Relaxed crystal structures

NaTaSb2 (R-3m), relaxed in r2SCAN+rVV10:
{"group": "R-3m", "cell": {"a": 3.569, "c": 26.393}, "sites": [["Na", "3a", 0, 0, 0], ["Ta", "3b", 0, 0, 0.5], ["Sb", "6c", 0, 0, 0.2392]]}

NaHfSb2 (R-3m), relaxed in r2SCAN+rVV10:
{"group": "R-3m", "cell": {"a": 3.911, "c": 24.578}, "sites": [["Na", "3a", 0, 0, 0], ["Hf", "3b", 0, 0, 0.5], ["Sb", "6c", 0, 0, 0.241]]}

CaThSb2 (R-3m), relaxed in r2SCAN+rVV10:
{"group": "R-3m", "cell": {"a": 4.537, "c": 21.959}, "sites": [["Ca", "3a", 0, 0, 0], ["Th", "3b", 0, 0, 0.5], ["Sb", "6c", 0, 0, 0.2484]]}

ScHfSb (I4/mmm), relaxed in r2SCAN+rVV10:
{"group": "I4/mmm", "cell": {"a": 4.135, "c": 15.754}, "sites": [["Sc", "4e", 0, 0, 0.3263], ["Hf", "4c", 0, 0.5, 0], ["Sb", "4e", 0, 0, 0.1398]]}
